Relaxed structures: F-43m ThNiSn(110) on Fm-3m SnTe(110)

1 cell of ThNiSn(110) on 1 of SnTe(110), with [1-10] along [1-10]; the film is strained by −3.1% and −3.1% in the plane and +2.8% along its normal. The learned potential PET-MAD placed the film on the substrate, for up to three pairs of terminations. DFT then relaxed up to 6 Å on each side of the interface, with the rest of the substrate held and the rest of the film rigid, and the same atoms of each slab alone.

The interface (10 Ni, 20 Sn, 10 Te and 10 Th atoms), relaxed in r2SCAN+rVV10:
50
Lattice="4.4811 0 0 0 6.3372 0 0 0 57.6" pbc="T T F"
Te 2.237 6.263 6.733
Sn 2.24 3.332 6.829
Te 4.478 3.12 8.84
Sn 0.003 6.334 8.765
Te 2.24 0 11.218
Sn 2.24 3.169 11.218
Sn 0 0 13.458
Te 0 3.169 13.458
Te 2.24 0 15.699
Sn 2.24 3.169 15.699
Sn 0 0 17.939
Te 0 3.169 17.939
Te 2.24 0 20.18
Sn 2.24 3.169 20.18
Te 0.001 3.148 22.476
Sn 0.001 0.02 22.57
Sn 2.241 3.282 24.56
Te 2.241 6.303 24.701
Te 0 3.178 27.091
Sn 0.003 6.246 27.403
Th 2.241 2.678 29.317
Ni 0.001 4.341 29.539
Sn 2.242 5.876 29.478
Sn 0.001 2.76 31.739
Ni 2.241 1.253 31.763
Th 0.001 5.915 31.803
Th 2.24 2.771 34.148
Ni 0.002 4.385 34.146
Sn 2.242 5.956 34.147
Ni 2.243 1.216 36.524
Sn 0.002 2.788 36.525
Th 0 5.939 36.526
Th 2.24 2.771 38.904
Ni 0.002 4.385 38.902
Sn 2.242 5.956 38.902
Ni 2.243 1.216 41.28
Sn 0.002 2.788 41.28
Th 0 5.939 41.282
Th 2.24 2.771 43.66
Ni 0.002 4.385 43.657
Sn 2.242 5.956 43.658
Ni 2.243 1.216 46.035
Sn 0.002 2.788 46.036
Th 0 5.939 46.038
Th 2.239 2.744 48.434
Ni 4.479 4.394 48.416
Sn 2.24 5.921 48.395
Ni 2.235 1.208 50.566
Th 4.472 5.868 50.739
Sn 4.476 2.701 50.873

The strained slab of F-43m ThNiSn(110) alone (10 Ni, 10 Sn and 10 Th atoms), relaxed in r2SCAN+rVV10:
30
Lattice="4.4811 0 0 0 6.3372 0 0 0 35.84" pbc="T T F"
Th 2.239 2.66 7.226
Sn 2.24 5.803 7.193
Ni 4.48 4.287 7.519
Ni 2.24 1.262 9.544
Sn 4.48 2.72 9.605
Th 0 5.886 9.598
Th 2.239 2.747 11.977
Ni 0.001 4.361 11.974
Sn 2.241 5.932 11.975
Ni 2.242 1.192 14.352
Sn 0.001 2.763 14.353
Th 4.48 5.915 14.354
Th 2.239 2.747 16.732
Ni 0.001 4.361 16.73
Sn 2.241 5.932 16.731
Ni 2.242 1.192 19.108
Sn 0.001 2.763 19.109
Th 4.48 5.915 19.11
Th 2.239 2.747 21.488
Ni 0.001 4.361 21.486
Sn 2.241 5.932 21.487
Ni 2.242 1.192 23.864
Sn 0.001 2.763 23.865
Th 4.48 5.915 23.866
Ni 4.478 4.37 26.244
Sn 2.239 5.897 26.224
Th 2.237 2.72 26.262
Ni 2.234 1.184 28.394
Th 4.471 5.843 28.567
Sn 4.475 2.677 28.701
